Relaxed structures from a DFT study of these cases:
- a Si vacancy with added 3 H near the interface of SiO2 on Si(001) (model 3)
- a Si vacancy near the interface of SiO2 on Si(001) (model 3)

They can include metastable forms and reference structures, such as a clean host or a free molecule. Learned potentials proposed many of the starting structures, and made any amorphous part.

A periodic cell (H9O69Si132, charge -1), relaxed in r2SCAN:
210
Lattice="10.8886 0 0 0 10.8886 0 0.5359 0.1607 30.0152" pbc="T T T"
O 2.808 8.182 0.135
O 8.32 2.693 0.229
Si 4.388 4.104 0.635
Si 1.652 7.094 0.598
Si 3.929 9.305 0.615
Si 1.283 1.279 0.713
Si 9.133 9.092 0.734
Si 7.244 1.556 0.763
Si 9.432 3.765 0.818
Si 7.447 7.371 0.755
Si 2.809 5.404 1.846
Si 8.322 5.51 1.949
Si 5.572 8.2 1.933
Si 2.829 0.025 1.958
Si 5.67 2.761 2.044
Si 0.085 8.198 1.958
Si 8.293 10.836 2.087
Si 0.042 2.614 2.168
Si 4.225 1.373 3.321
Si 1.485 4.077 3.321
Si 4.218 6.754 3.255
Si 1.453 9.557 3.334
Si 6.983 4.153 3.379
Si 9.71 6.777 3.366
Si 6.836 9.555 3.402
Si 9.627 1.257 3.507
Si 2.847 8.143 4.627
Si 2.854 2.724 4.688
Si 8.286 2.728 4.745
Si 0.155 5.421 4.733
Si 5.559 5.452 4.706
Si 8.275 8.152 4.683
Si 5.528 0.028 4.761
Si 0.143 10.835 4.803
Si 1.499 1.359 6.085
Si 6.912 1.385 6.102
Si 4.214 4.08 6.065
Si 9.671 4.059 6.092
Si 1.517 6.803 6.058
Si 6.925 6.802 6.071
Si 4.168 9.503 6.059
Si 9.629 9.482 6.098
Si 2.862 5.441 7.431
Si 8.291 5.424 7.425
Si 11.017 8.134 7.43
Si 5.549 8.157 7.423
Si 2.835 10.872 7.441
Si 8.283 10.885 7.435
Si 5.561 2.736 7.454
Si 11.017 2.695 7.454
Si 9.645 1.337 8.826
Si 4.197 1.36 8.784
Si 1.509 4.057 8.778
Si 6.941 4.079 8.818
Si 4.213 6.793 8.821
Si 9.665 6.772 8.784
Si 1.469 9.507 8.803
Si 6.898 9.532 8.775
Si 11.044 5.405 10.123
Si 8.276 8.153 10.091
Si 5.556 10.911 10.136
Si 2.871 2.727 10.164
Si 8.276 2.695 10.191
Si 5.573 5.423 10.183
Si 2.835 8.163 10.178
Si 11.011 10.857 10.185
Si 1.526 1.336 11.513
Si 6.822 1.398 11.549
Si 9.696 4.073 11.496
Si 1.496 6.74 11.522
Si 6.957 6.816 11.494
Si 9.607 9.471 11.497
Si 4.186 9.58 11.511
Si 4.276 4.011 11.565
Si 11.068 2.705 12.845
Si 8.315 5.427 12.829
Si 10.915 8.025 12.84
Si 5.584 8.221 12.803
Si 8.192 10.843 12.791
Si 2.924 5.415 12.883
Si 5.674 2.83 13.038
Si 2.842 10.895 12.96
H 7.3 4.406 13.343
Si 9.607 1.299 14.043
Si 1.387 9.398 14.11
Si 1.577 4.031 14.236
Si 4.246 6.924 14.192
Si 4.258 1.411 14.285
Si 9.607 6.706 14.332
Si 6.89 9.52 14.258
H 7.576 3.551 15.143
H 6.729 5.194 15.104
Si 10.87 10.738 15.372
Si 2.774 8.173 15.525
Si 11.092 5.35 15.601
Si 8.258 8.167 15.638
Si 8.519 2.549 15.671
Si 3.118 2.93 15.707
Si 5.582 10.915 15.662
Si 5.679 5.976 15.787
O 1.069 0.851 16.084
Si 10.213 3.604 16.88
Si 4.225 4.61 16.858
Si 1.784 6.525 16.895
Si 3.984 9.65 16.864
Si 9.408 9.72 16.903
Si 7.288 1.083 16.982
Si 0.925 1.966 17.246
O 2.46 2.506 17.219
Si 6.899 7.256 17.345
O 2.975 5.533 17.431
O 8.312 10.792 17.515
H 3.078 10.583 17.59
O 5.018 3.958 18.131
O 1.093 7.15 18.239
O 10.043 8.966 18.22
O 6.774 1.962 18.272
H 9.829 3.976 18.258
Si 5.354 8.626 18.412
O 0.413 1.167 18.569
Si 6.322 3.391 18.879
O 7.55 4.465 18.883
O 9.554 6.423 18.954
Si 10.631 7.646 18.955
Si 7.969 6.033 19.125
O 5.922 9.918 19.276
O 4.745 7.593 19.558
Si 10.955 1.215 20.137
O 5.862 3.139 20.401
O 9.356 1.164 20.483
O 11.032 8.102 20.463
O 0.679 2.592 20.696
O 7.72 6.312 20.727
O 4.635 0.824 20.843
Si 5.633 10.449 20.773
O 0.709 10.754 20.785
O 3.266 3.019 21.009
Si 4.564 7.706 21.164
Si 4.72 2.387 21.25
O 1.581 4.982 21.422
Si 10.922 9.414 21.4
O 7.038 10.935 21.389
O 3.042 7.29 21.525
Si 8.606 0.26 21.614
Si 1.787 3.361 21.571
O 4.936 9.23 21.601
O 9.341 9.704 21.644
O 5.521 6.7 21.988
Si 7.016 6.123 22.172
Si 2.339 6.081 22.336
O 6.997 4.57 22.655
O 5.197 2.569 22.792
O 0.764 9.143 22.809
O 8.774 0.976 23.05
O 1.547 2.833 23.078
O 3.49 5.247 23.118
O 7.728 6.978 23.356
O 1.361 6.682 23.468
Si 6.215 3.52 23.617
H 2.009 3.248 23.814
Si 0.671 8.046 23.983
O 10.035 7.708 24.308
O 7.216 2.562 24.449
Si 8.099 1.205 24.491
O 5.36 4.386 24.689
Si 3.928 5.122 24.657
Si 8.578 7.206 24.711
O 7.19 10.795 24.897
O 2.758 4.198 25.309
O 4.028 6.578 25.338
O 1.371 8.615 25.305
O 9.318 1.418 25.534
O 8.686 5.796 25.521
O 7.953 8.361 25.671
O 5.437 8.824 25.712
Si 6.883 9.555 25.907
H 2.837 10.601 25.866
O 0.753 2.687 26.15
Si 4.545 7.661 26.427
Si 2.155 9.441 26.45
Si 10.156 2.226 26.646
Si 2.032 3.561 26.606
O 9.35 3.598 26.982
Si 8.957 5.175 26.994
O 3.261 8.408 27.074
O 3.11 2.606 27.332
O 5.279 4.145 27.42
O 6.926 10.185 27.405
O 5.41 6.827 27.526
O 1.627 4.783 27.571
O 1.105 9.965 27.566
O 5.365 1.437 27.733
O 10.176 6.02 27.679
O 7.597 5.338 27.844
O 10.359 1.188 27.88
Si 4.559 2.809 28.014
Si 6.013 5.434 28.104
Si 6.146 0.22 28.483
Si 0.571 5.519 28.547
Si 11.018 10.762 28.582
O 9.906 9.732 29.167
O 1.367 6.718 29.279
H 7.693 7.302 29.335
O 5.094 10.171 29.282
O 7.209 0.916 29.471
O 4.402 3.102 29.598
O 10.904 4.428 29.59
H 2.331 2.364 29.714
O 5.745 5.351 29.705
O 0.937 0.326 29.901

A periodic cell (H9O69Si132, charge -1), relaxed in r2SCAN:
210
Lattice="10.8886 0 0 0 10.8886 0 0.5359 0.1607 30.0152" pbc="T T T"
O 2.811 8.188 0.139
O 8.321 2.699 0.233
Si 4.392 4.108 0.633
Si 1.653 7.098 0.597
Si 3.931 9.311 0.615
Si 1.284 1.286 0.713
Si 9.136 9.098 0.736
Si 7.246 1.561 0.764
Si 9.433 3.772 0.82
Si 7.449 7.377 0.757
Si 2.812 5.409 1.845
Si 5.574 8.206 1.934
Si 2.83 0.031 1.958
Si 5.673 2.767 2.046
Si 8.324 5.516 1.953
Si 0.088 8.204 1.959
Si 8.295 10.842 2.089
Si 0.042 2.619 2.169
Si 4.226 1.38 3.321
Si 1.486 4.084 3.32
Si 4.219 6.759 3.256
Si 1.455 9.563 3.335
Si 6.985 4.159 3.383
Si 9.712 6.785 3.368
Si 6.838 9.561 3.404
Si 9.628 1.263 3.51
Si 2.848 8.149 4.628
Si 2.855 2.731 4.687
Si 8.287 2.734 4.749
Si 0.158 5.429 4.734
Si 5.561 5.46 4.708
Si 8.277 8.16 4.685
Si 5.528 0.034 4.761
Si 0.143 10.841 4.805
Si 1.501 1.366 6.085
Si 6.912 1.389 6.103
Si 4.216 4.087 6.064
Si 9.673 4.069 6.093
Si 1.517 6.811 6.061
Si 6.928 6.81 6.074
Si 4.168 9.509 6.059
Si 9.63 9.49 6.103
Si 2.869 5.45 7.43
Si 8.296 5.436 7.431
Si 11.016 8.141 7.435
Si 5.55 8.165 7.426
Si 2.832 10.875 7.441
Si 8.282 10.893 7.441
Si 5.56 2.74 7.453
Si 11.018 2.703 7.453
Si 9.647 1.347 8.827
Si 4.194 1.364 8.782
Si 1.506 4.073 8.771
Si 6.94 4.086 8.813
Si 4.213 6.805 8.826
Si 9.666 6.783 8.796
Si 1.468 9.514 8.808
Si 6.902 9.533 8.781
Si 2.845 2.719 10.149
Si 11.058 5.424 10.129
Si 8.272 8.156 10.111
Si 5.535 10.894 10.134
Si 8.292 2.725 10.189
Si 5.588 5.439 10.181
Si 2.834 8.171 10.184
Si 11.004 10.861 10.187
Si 1.506 1.342 11.521
Si 6.879 1.346 11.506
Si 4.203 4.075 11.52
Si 9.717 4.094 11.502
Si 1.504 6.756 11.541
Si 6.946 6.827 11.524
Si 9.611 9.477 11.509
Si 4.185 9.567 11.537
Si 8.378 5.493 12.837
Si 5.553 8.196 12.848
Si 8.204 10.831 12.829
Si 5.439 2.616 12.873
Si 11.066 2.72 12.861
Si 2.929 5.459 12.93
Si 10.929 8.049 12.852
Si 2.807 10.878 12.955
H 7.508 4.528 13.529
H 6.221 3.488 13.785
Si 9.596 1.328 14.066
Si 1.378 9.414 14.143
Si 1.58 4.042 14.247
Si 4.307 6.87 14.299
Si 6.883 9.502 14.274
Si 4.159 1.347 14.376
Si 9.631 6.755 14.369
H 7.575 3.628 15.252
Si 10.856 10.761 15.396
Si 2.79 8.181 15.524
Si 11.107 5.367 15.612
Si 5.919 5.738 15.588
Si 8.513 2.577 15.701
Si 8.236 8.166 15.682
Si 5.584 10.892 15.688
Si 3.127 2.996 15.754
O 1.07 0.869 16.092
Si 4.314 4.72 16.808
Si 10.223 3.623 16.892
Si 1.804 6.547 16.902
Si 3.989 9.628 16.896
Si 9.392 9.732 16.922
Si 7.279 1.099 16.998
O 2.462 2.534 17.239
Si 0.932 1.984 17.258
Si 6.83 7.157 17.282
O 3.013 5.573 17.412
O 8.305 10.815 17.535
H 3.093 10.587 17.602
O 5.027 4.037 18.124
O 1.091 7.155 18.241
O 10.054 8.987 18.229
O 6.732 1.981 18.265
H 9.843 4 18.269
Si 5.378 8.578 18.413
O 0.417 1.18 18.575
Si 6.308 3.425 18.869
O 7.574 4.453 18.9
O 9.543 6.441 18.947
Si 10.627 7.653 18.955
Si 7.955 6.04 19.099
O 5.935 9.887 19.273
O 4.753 7.57 19.576
Si 10.949 1.217 20.142
O 5.837 3.164 20.388
O 9.349 1.157 20.478
O 11.033 8.101 20.465
O 0.66 2.595 20.712
O 7.694 6.331 20.705
O 4.644 0.827 20.814
Si 5.633 10.442 20.758
O 0.705 10.756 20.787
O 3.25 3.002 21.021
Si 4.715 2.387 21.237
Si 4.565 7.707 21.174
O 1.578 4.982 21.424
Si 10.92 9.413 21.399
O 7.033 10.929 21.387
O 3.04 7.292 21.535
Si 8.601 0.254 21.608
Si 1.776 3.361 21.58
O 4.924 9.238 21.598
O 9.338 9.7 21.644
O 5.521 6.717 22.022
Si 7.019 6.132 22.159
Si 2.337 6.081 22.337
O 6.999 4.577 22.644
O 5.203 2.565 22.778
O 0.76 9.143 22.81
O 8.774 0.97 23.046
O 1.531 2.845 23.092
O 3.485 5.242 23.119
O 7.758 6.975 23.34
O 1.36 6.681 23.473
Si 6.218 3.522 23.6
H 2.009 3.255 23.82
Si 0.678 8.049 23.985
O 10.047 7.715 24.339
O 7.221 2.568 24.437
Si 8.101 1.209 24.484
O 5.364 4.383 24.68
Si 3.935 5.123 24.653
Si 8.583 7.207 24.706
O 7.19 10.804 24.903
O 2.769 4.202 25.319
O 4.039 6.578 25.337
O 1.393 8.627 25.298
O 9.321 1.425 25.526
O 8.681 5.798 25.523
O 7.944 8.36 25.662
O 5.433 8.835 25.717
Si 6.882 9.559 25.905
H 2.854 10.606 25.891
O 0.759 2.69 26.153
Si 4.549 7.662 26.426
Si 2.165 9.441 26.456
Si 10.159 2.229 26.64
Si 2.038 3.564 26.609
O 9.355 3.6 26.984
Si 8.959 5.177 26.991
O 3.264 8.401 27.082
O 3.114 2.606 27.339
O 5.284 4.147 27.422
O 6.932 10.184 27.407
O 5.418 6.83 27.525
O 1.633 4.782 27.581
O 1.108 9.959 27.57
O 5.372 1.44 27.734
O 10.18 6.022 27.677
O 10.361 1.188 27.874
O 7.604 5.337 27.852
Si 4.565 2.811 28.014
Si 6.019 5.437 28.103
Si 6.152 0.222 28.481
Si 0.573 5.523 28.546
Si 11.022 10.765 28.579
O 9.909 9.739 29.171
O 1.368 6.724 29.281
H 7.696 7.305 29.338
O 5.098 10.176 29.285
O 7.212 0.916 29.475
O 4.411 3.102 29.6
O 10.905 4.438 29.596
H 2.336 2.377 29.721
O 5.747 5.356 29.706
O 0.941 0.334 29.897

A periodic cell (H9O69Si132, net moment 1 μB), relaxed in r2SCAN:
210
Lattice="10.8886 0 0 0 10.8886 0 0.5359 0.1607 30.0152" pbc="T T T"
O 2.815 8.185 0.137
O 8.326 2.698 0.229
Si 4.394 4.107 0.628
Si 1.658 7.097 0.591
Si 3.934 9.308 0.61
Si 1.287 1.279 0.707
Si 7.452 7.372 0.748
Si 9.138 9.093 0.727
Si 7.251 1.56 0.756
Si 9.44 3.769 0.813
Si 2.816 5.408 1.839
Si 8.328 5.513 1.944
Si 5.58 8.202 1.925
Si 2.835 0.028 1.953
Si 5.677 2.765 2.038
Si 0.09 8.202 1.951
Si 8.3 10.838 2.079
Si 0.05 2.617 2.162
Si 4.225 6.756 3.246
Si 4.233 1.377 3.312
Si 1.492 4.08 3.312
Si 1.46 9.559 3.326
Si 6.991 4.156 3.374
Si 9.717 6.78 3.358
Si 6.844 9.557 3.393
Si 9.635 1.258 3.499
Si 2.854 8.146 4.618
Si 5.535 0.031 4.749
Si 2.861 2.727 4.677
Si 8.296 2.73 4.736
Si 0.163 5.425 4.723
Si 5.565 5.456 4.698
Si 8.282 8.155 4.672
Si 0.15 10.836 4.796
Si 1.523 6.807 6.048
Si 4.175 9.507 6.046
Si 1.51 1.361 6.073
Si 6.921 1.386 6.088
Si 4.219 4.084 6.054
Si 9.682 4.062 6.081
Si 6.934 6.805 6.06
Si 9.637 9.482 6.088
Si 0.141 2.696 7.442
Si 5.568 2.737 7.437
Si 2.869 5.444 7.419
Si 8.303 5.429 7.412
Si 0.136 8.136 7.42
Si 5.556 8.162 7.409
Si 2.841 10.872 7.43
Si 8.291 10.887 7.422
Si 9.661 1.334 8.808
Si 4.206 1.363 8.769
Si 1.515 4.063 8.768
Si 6.948 4.081 8.794
Si 4.215 6.804 8.805
Si 9.675 6.772 8.774
Si 1.476 9.509 8.795
Si 6.912 9.529 8.76
Si 2.866 2.714 10.148
Si 11.054 5.411 10.119
Si 8.29 8.156 10.079
Si 5.547 10.892 10.114
Si 8.301 2.711 10.16
Si 5.595 5.444 10.152
Si 2.839 8.165 10.171
Si 11.02 10.856 10.177
Si 1.524 1.338 11.514
Si 6.897 1.344 11.489
Si 4.238 4.081 11.515
Si 9.711 4.07 11.487
Si 1.502 6.748 11.521
Si 6.958 6.832 11.481
Si 9.623 9.464 11.487
Si 4.192 9.573 11.513
Si 5.486 2.627 12.842
Si 11.066 2.701 12.85
Si 8.33 5.444 12.794
Si 10.922 8.027 12.841
Si 5.585 8.217 12.81
Si 8.215 10.814 12.803
Si 2.916 5.434 12.906
Si 2.834 10.883 12.951
H 7.363 4.47 13.385
Si 9.615 1.282 14.046
Si 1.39 9.393 14.13
Si 1.565 4.035 14.238
Si 4.256 6.925 14.213
Si 9.605 6.709 14.336
Si 6.891 9.51 14.266
Si 4.215 1.369 14.368
H 7.492 3.452 15.092
H 6.706 5.159 15.158
Si 10.875 10.734 15.391
Si 2.776 8.165 15.542
Si 11.083 5.353 15.606
Si 8.488 2.516 15.652
Si 3.089 2.957 15.733
Si 8.26 8.166 15.65
Si 5.59 10.886 15.695
Si 5.678 5.983 15.824
O 1.07 0.865 16.084
Si 10.168 3.606 16.856
Si 4.219 4.618 16.891
Si 1.773 6.523 16.915
Si 3.975 9.638 16.89
Si 9.415 9.714 16.923
Si 7.289 1.068 17.008
O 2.416 2.54 17.23
Si 0.889 1.973 17.252
Si 6.907 7.264 17.368
O 2.962 5.531 17.451
O 8.315 10.782 17.531
H 3.069 10.592 17.587
O 5.011 3.943 18.144
H 9.765 3.979 18.225
O 10.041 8.956 18.232
O 6.779 1.965 18.278
O 1.088 7.152 18.252
Si 5.355 8.629 18.439
O 0.375 1.169 18.563
Si 6.319 3.387 18.901
O 7.539 4.47 18.889
O 9.555 6.415 18.964
Si 10.628 7.641 18.982
Si 7.971 6.031 19.15
O 5.914 9.928 19.285
O 4.751 7.586 19.569
Si 10.946 1.217 20.145
O 5.862 3.131 20.417
O 9.35 1.17 20.495
O 11.027 8.102 20.481
O 0.686 2.595 20.678
O 7.719 6.314 20.742
Si 5.63 10.45 20.793
O 0.707 10.754 20.775
O 4.631 0.823 20.858
O 3.267 3.023 21.016
Si 4.562 7.7 21.179
Si 4.715 2.386 21.272
O 1.577 4.984 21.419
Si 10.925 9.421 21.416
O 7.038 10.933 21.397
O 3.037 7.288 21.524
Si 8.605 0.266 21.632
Si 1.784 3.364 21.572
O 4.936 9.224 21.608
O 9.345 9.713 21.658
O 5.518 6.692 21.996
Si 7.013 6.12 22.191
Si 2.333 6.081 22.34
O 6.999 4.565 22.663
O 5.196 2.569 22.808
O 0.776 9.154 22.817
O 8.77 0.99 23.061
O 1.533 2.831 23.073
O 3.484 5.248 23.119
O 7.721 6.981 23.367
O 1.354 6.686 23.467
Si 6.215 3.522 23.633
H 1.989 3.241 23.816
Si 0.671 8.051 23.989
O 10.03 7.722 24.297
Si 8.097 1.208 24.506
O 7.213 2.566 24.468
O 5.359 4.398 24.694
Si 3.923 5.126 24.66
Si 8.581 7.211 24.718
O 7.19 10.794 24.899
O 2.757 4.193 25.306
O 4.019 6.582 25.341
O 1.367 8.61 25.316
O 9.315 1.417 25.547
O 8.697 5.799 25.522
O 7.957 8.362 25.68
O 5.439 8.824 25.709
Si 6.883 9.554 25.909
H 2.835 10.601 25.854
O 0.753 2.686 26.152
Si 4.544 7.665 26.426
Si 2.158 9.445 26.45
Si 2.032 3.561 26.605
Si 10.157 2.229 26.653
O 9.354 3.603 26.991
Si 8.96 5.179 26.995
O 3.265 8.417 27.078
O 3.11 2.608 27.336
O 5.279 4.148 27.422
O 6.927 10.186 27.407
O 5.408 6.83 27.526
O 1.629 4.787 27.568
O 1.114 9.976 27.57
O 5.368 1.441 27.732
O 10.176 6.026 27.687
O 7.598 5.344 27.842
O 10.363 1.198 27.892
Si 4.561 2.812 28.012
Si 6.014 5.439 28.1
Si 6.149 0.225 28.479
Si 0.576 5.524 28.543
Si 11.023 10.766 28.582
O 9.91 9.732 29.164
O 1.374 6.723 29.277
H 7.699 7.299 29.329
O 5.097 10.179 29.284
O 7.213 0.918 29.47
O 4.406 3.102 29.6
O 10.917 4.434 29.595
H 2.334 2.36 29.704
O 5.75 5.355 29.705
O 0.933 0.322 29.913

A periodic cell (H9O69Si132, charge +1), relaxed in r2SCAN:
210
Lattice="10.8886 0 0 0 10.8886 0 0.5359 0.1607 30.0152" pbc="T T T"
O 2.821 8.189 0.141
O 8.331 2.703 0.232
Si 4.402 4.111 0.625
Si 1.662 7.1 0.586
Si 3.94 9.312 0.605
Si 1.291 1.281 0.701
Si 7.459 7.374 0.744
Si 9.144 9.095 0.723
Si 7.257 1.564 0.754
Si 9.447 3.773 0.81
Si 2.821 5.411 1.834
Si 2.84 0.031 1.949
Si 8.334 5.517 1.942
Si 0.096 8.206 1.949
Si 5.586 8.205 1.92
Si 5.686 2.771 2.04
Si 8.307 10.841 2.076
Si 0.057 2.621 2.159
Si 4.23 6.761 3.24
Si 4.239 1.38 3.306
Si 1.499 4.085 3.306
Si 1.466 9.563 3.324
Si 7.001 4.162 3.377
Si 9.724 6.784 3.354
Si 6.85 9.56 3.386
Si 9.645 1.26 3.494
Si 2.861 8.148 4.613
Si 5.54 0.033 4.741
Si 2.867 2.731 4.668
Si 8.308 2.731 4.733
Si 0.172 5.428 4.717
Si 5.569 5.465 4.695
Si 8.289 8.161 4.665
Si 0.156 10.839 4.793
Si 4.224 4.087 6.044
Si 1.528 6.809 6.043
Si 4.182 9.511 6.039
Si 1.519 1.364 6.067
Si 6.928 1.386 6.078
Si 9.697 4.065 6.079
Si 6.941 6.814 6.056
Si 9.643 9.484 6.083
Si 0.155 2.695 7.442
Si 5.574 2.74 7.42
Si 2.876 5.446 7.412
Si 8.313 5.435 7.4
Si 0.141 8.137 7.415
Si 5.559 8.17 7.406
Si 2.843 10.869 7.422
Si 8.297 10.891 7.413
Si 9.669 1.332 8.799
Si 4.216 1.366 8.752
Si 1.524 4.075 8.772
Si 6.954 4.082 8.773
Si 4.216 6.809 8.796
Si 9.682 6.772 8.768
Si 1.48 9.51 8.79
Si 6.928 9.531 8.758
Si 2.866 2.688 10.14
Si 8.316 2.726 10.135
Si 11.054 5.415 10.122
Si 5.614 5.455 10.127
Si 8.298 8.151 10.075
Si 5.527 10.879 10.103
Si 2.836 8.159 10.166
Si 11.017 10.85 10.171
Si 1.515 1.333 11.513
Si 6.945 1.326 11.464
Si 4.232 4.129 11.499
Si 9.712 4.069 11.489
Si 1.5 6.75 11.524
Si 6.959 6.835 11.479
Si 9.628 9.456 11.485
Si 4.191 9.559 11.513
Si 5.321 2.458 12.67
Si 8.319 5.437 12.788
Si 10.918 8.022 12.847
Si 5.583 8.209 12.815
Si 8.219 10.79 12.814
Si 11.06 2.696 12.851
Si 2.904 5.441 12.927
Si 2.818 10.864 12.932
H 7.343 4.465 13.366
Si 9.616 1.27 14.045
Si 1.386 9.384 14.147
Si 1.55 4.034 14.24
Si 4.26 6.923 14.226
Si 9.591 6.701 14.342
Si 6.888 9.496 14.273
Si 4.197 1.353 14.405
H 7.459 3.409 15.052
H 6.704 5.151 15.175
Si 10.872 10.729 15.402
Si 8.471 2.501 15.637
Si 11.072 5.351 15.612
Si 2.776 8.159 15.554
Si 3.069 2.977 15.744
Si 8.256 8.16 15.662
Si 5.593 10.869 15.707
Si 5.682 5.984 15.839
O 1.063 0.875 16.076
Si 10.143 3.603 16.847
Si 4.22 4.621 16.91
Si 1.765 6.522 16.928
Si 3.966 9.636 16.902
Si 9.414 9.71 16.935
Si 7.287 1.066 17.019
O 2.394 2.552 17.228
Si 0.869 1.972 17.257
Si 6.905 7.266 17.387
O 2.957 5.529 17.455
O 8.309 10.776 17.532
H 3.058 10.605 17.575
O 5.008 3.935 18.151
H 9.723 3.977 18.21
O 10.038 8.949 18.237
O 6.78 1.97 18.275
O 1.082 7.153 18.257
Si 5.351 8.635 18.457
O 0.358 1.163 18.559
Si 6.318 3.386 18.916
O 7.533 4.473 18.89
O 9.553 6.411 18.964
Si 10.625 7.638 18.998
Si 7.972 6.028 19.169
O 5.905 9.94 19.288
O 4.747 7.587 19.573
Si 10.946 1.218 20.151
O 5.865 3.124 20.426
O 9.351 1.174 20.501
O 11.024 8.104 20.49
O 0.698 2.599 20.659
O 7.723 6.313 20.753
Si 5.629 10.454 20.806
O 0.71 10.753 20.771
O 4.628 0.825 20.87
O 3.271 3.03 21.017
Si 4.558 7.698 21.189
Si 4.713 2.386 21.288
O 1.575 4.987 21.421
Si 10.928 9.426 21.427
O 7.042 10.935 21.395
O 3.033 7.287 21.525
Si 8.607 0.271 21.642
Si 1.785 3.367 21.572
O 4.939 9.222 21.61
O 9.348 9.72 21.665
O 5.518 6.686 21.993
Si 7.012 6.118 22.205
Si 2.33 6.081 22.347
O 7 4.562 22.668
O 5.195 2.571 22.82
O 0.784 9.159 22.823
O 8.768 0.998 23.067
O 1.526 2.823 23.066
O 3.484 5.249 23.122
O 7.714 6.984 23.376
O 1.353 6.689 23.472
Si 6.216 3.524 23.646
H 1.976 3.227 23.816
Si 0.671 8.055 23.996
O 10.027 7.728 24.29
Si 8.098 1.211 24.516
O 7.213 2.568 24.481
O 5.361 4.406 24.7
Si 3.922 5.129 24.665
Si 8.583 7.214 24.723
O 7.192 10.795 24.902
O 2.759 4.19 25.307
O 4.015 6.584 25.345
O 1.361 8.611 25.326
O 8.704 5.801 25.523
O 9.317 1.417 25.555
O 7.961 8.363 25.689
O 5.442 8.825 25.711
Si 6.886 9.555 25.912
H 2.834 10.605 25.851
O 0.756 2.686 26.155
Si 4.544 7.668 26.428
Si 2.16 9.45 26.452
Si 2.035 3.562 26.607
Si 10.16 2.232 26.657
O 9.358 3.606 26.998
Si 8.963 5.182 26.997
O 3.268 8.423 27.082
O 3.111 2.611 27.345
O 5.279 4.154 27.427
O 6.932 10.187 27.41
O 5.408 6.836 27.531
O 1.633 4.79 27.569
O 1.122 9.983 27.578
O 5.375 1.447 27.733
O 10.176 6.03 27.693
O 7.601 5.348 27.845
O 10.366 1.204 27.902
Si 4.564 2.815 28.014
Si 6.017 5.444 28.099
Si 6.154 0.23 28.476
Si 0.58 5.529 28.539
Si 11.026 10.771 28.583
O 9.914 9.734 29.165
O 1.377 6.728 29.277
H 7.707 7.297 29.328
O 5.101 10.187 29.286
O 7.214 0.92 29.476
O 4.415 3.1 29.607
O 10.928 4.443 29.602
H 2.34 2.359 29.698
O 5.756 5.361 29.708
O 0.929 0.321 29.924
